Relaxed surfaces of CdMg5S6 (P31m)

Miller indices refer to the conventional cell with roughly a = 7.0 Å, c = 6.5 Å. A slab's termination, or an adsorbate's site, needn't be the most stable one. Unless it was free, the lattice is the bulk crystal's, which may come from another functional.

A (10-10) slab (2 Cd, 10 Mg and 12 S atoms), relaxed in r2SCAN with the first 8 atoms held:
24
Lattice="6.5169 0 0 0 7.0096 0 0 0 24.4975" pbc="T T F"
S 3.955 0 11.237
Cd 6.512 0 11.237
S 0.807 2.409 11.237
Mg 3.263 2.356 11.237
S 4.054 3.505 13.261
Mg 6.509 3.505 13.261
S 0.807 5.805 13.323
Mg 3.263 5.832 13.277
S 0.766 2.399 7.129
S 4.021 6.932 7.136
Mg 6.313 0.289 7.541
Mg 3.052 2.029 7.576
Mg 0.027 3.495 9.147
S 0.82 5.816 9.145
S 4.069 3.487 9.22
Mg 3.292 5.825 9.153
S 0.812 2.318 15.226
Mg 0.021 0.008 15.347
Mg 3.279 2.322 15.311
S 4.063 6.99 15.283
Cd 6.262 3.861 16.913
Mg 3.023 5.561 16.941
S 3.905 3.409 17.378
S 0.761 6.026 17.428

A (10-10) slab (2 Cd, 10 Mg and 12 S atoms), relaxed in r2SCAN:
24
Lattice="6.5169 0 0 0 7.0096 0 0 0 24.6232" pbc="T T F"
S 0.797 5.908 7.044
S 4.049 3.426 7.188
Mg 6.333 3.827 7.601
Mg 3.059 5.527 7.617
Cd 0.059 0.006 9.168
Mg 3.32 2.334 9.212
S 0.849 2.432 9.281
S 4.002 6.983 9.303
Mg 0.043 3.502 11.339
S 4.099 3.488 11.27
S 0.847 5.815 11.317
Mg 3.309 5.819 11.358
S 0.847 2.31 13.306
Mg 3.309 2.314 13.266
Mg 0.043 7.006 13.284
S 4.099 6.993 13.353
S 4.002 3.479 15.32
S 0.849 5.937 15.342
Mg 3.32 5.839 15.411
Cd 0.059 3.511 15.455
Mg 6.333 0.322 17.022
Mg 3.059 2.022 17.006
S 4.049 6.931 17.435
S 0.797 2.403 17.58

A (11-20) slab (3 Cd, 15 Mg and 18 S atoms), relaxed in r2SCAN with the first 12 atoms held:
36
Lattice="6.5169 0 0 0 12.141 0 0 0 22.5942" pbc="T T F"
S 3.955 0 10.695
Cd 6.512 0 10.695
S 4.054 4.047 10.695
Mg 6.509 4.047 10.695
S 4.054 8.094 10.695
Mg 6.509 8.094 10.695
S 0.807 6.071 11.791
Mg 3.263 6.071 11.844
Mg 3.263 2.04 11.873
S 0.807 2.086 11.899
S 0.807 10.055 11.899
Mg 3.263 10.101 11.873
S 3.938 2.027 7.136
S 3.803 6.071 7.112
S 3.938 10.114 7.136
Mg 6.208 2.015 7.59
Mg 6.208 10.126 7.59
Cd 6.13 6.071 7.685
S 0.795 0 8.255
Mg 3.287 0 8.269
Mg 3.275 4.029 8.302
Mg 3.275 8.112 8.302
S 0.791 3.988 8.376
S 0.791 8.153 8.376
S 4.044 2.025 14.206
S 3.965 6.071 14.201
S 4.044 10.116 14.206
Mg 0.028 2.019 14.282
Cd 0.068 6.071 14.3
Mg 0.028 10.122 14.282
Mg 2.962 0 14.916
Mg 2.945 4.032 14.947
Mg 2.945 8.109 14.947
S 0.696 0 15.412
S 0.694 3.979 15.524
S 0.694 8.163 15.524

A (21-30) slab (5 Cd, 25 Mg and 30 S atoms), relaxed in r2SCAN with the first 24 atoms held:
60
Lattice="6.5169 0 0 0 18.5457 0 0 0 25.876" pbc="T T F"
S 0.807 6.168 10.943
S 3.955 0 11.014
Cd 6.512 0 11.014
Mg 3.263 6.178 10.995
Mg 3.263 2.226 11.785
S 0.807 2.276 11.803
S 4.054 14.572 11.779
Mg 6.509 14.572 11.779
S 4.054 10.598 12.544
Mg 6.509 10.598 12.544
S 0.807 16.725 12.591
Mg 3.263 16.765 12.556
S 0.807 12.792 13.237
S 3.955 6.623 13.309
Cd 6.512 6.623 13.309
Mg 3.263 12.802 13.29
S 4.054 2.649 14.073
Mg 6.509 2.649 14.073
Mg 3.263 8.849 14.08
S 0.807 8.9 14.097
S 4.054 17.221 14.838
Mg 6.509 17.221 14.838
S 0.807 4.802 14.886
Mg 3.263 4.843 14.851
S 3.979 1.279 7.131
Mg 6.259 1.516 7.625
S 0.737 3.628 7.927
S 3.963 15.853 7.895
Mg 3.019 3.118 8.24
Mg 6.233 16.003 8.342
S 3.82 11.888 8.648
Mg 3.302 18.04 8.633
S 0.804 18.121 8.613
Cd 6.15 12.021 9.201
Mg 3.288 14.119 9.427
S 3.956 7.901 9.451
S 0.803 14.202 9.491
Mg 6.24 7.996 9.864
Mg 0.004 3.981 10.194
Mg 3.285 10.103 10.196
S 4.051 3.962 10.262
S 0.798 10.097 10.275
S 0.797 0.882 15.531
Mg 3.259 0.869 15.616
S 3.971 13.256 15.605
Cd 0.076 13.297 15.704
Mg 2.975 15.414 15.977
Mg 0.039 9.307 16.446
S 4.054 9.272 16.372
S 0.707 15.594 16.481
Mg 2.96 11.391 16.72
S 4.051 5.275 17.145
Mg 0.041 5.376 17.213
S 0.706 11.466 17.292
Mg 2.985 7.411 17.461
Cd 6.234 1.802 17.615
S 3.882 1.208 17.925
S 0.719 7.551 17.95
Mg 2.969 3.366 18.205
S 0.721 3.675 18.817

A (11-21) slab (4 Cd, 20 Mg and 24 S atoms), relaxed in r2SCAN with the first 18 atoms held:
48
Lattice="9.5711 0 0 1.8705 9.3865 0 0 0 26.7269" pbc="T T F"
S 8.749 7.177 11.642
S 4.244 0.865 11.689
S 1.677 3.993 11.689
S 7.337 3.321 12.177
S 4.69 6.547 12.177
S 0.333 0.273 12.272
Mg 9.577 2.622 12.851
Cd 7.008 5.749 12.853
Mg 4.443 8.88 12.851
Mg 5.645 1.992 13.363
Mg 3.057 5.147 13.363
Mg 10.082 8.272 13.389
S 4.311 3.537 14.729
S 6.811 0.353 14.775
S 1.677 6.611 14.775
S 9.824 2.906 15.263
S 4.77 9.067 15.263
S 7.337 6.019 15.359
Mg 9.214 2.161 8.163
Mg 6.528 5.473 8.158
S 1.742 1.294 8.544
S 5.961 7.647 8.628
S 8.54 4.366 8.655
S 2.043 6.788 8.914
S 7.391 0.77 9.007
S 4.785 4.008 9.08
Cd 2.037 9.077 9.75
Mg 4.212 6.364 9.757
Mg 6.791 2.936 9.866
Mg 7.487 8.743 10.125
Mg 3.037 2.519 10.154
Mg 10.046 5.609 10.227
Cd 2.613 2.076 15.802
Mg 9.56 5.282 15.845
Mg 6.971 8.337 15.971
Mg 8.098 1.438 16.311
Mg 5.705 4.674 16.512
Mg 3.124 7.778 16.472
S 9.515 0.111 17.835
S 4.435 6.262 17.841
S 7.021 2.975 17.888
Mg 9.776 2.782 18.132
Mg 2.717 4.853 18.337
S 9.952 5.339 18.324
Cd 9.523 7.923 18.341
Mg 5.107 1.6 18.387
S 2.766 2.464 18.422
S 7.202 8.638 18.403
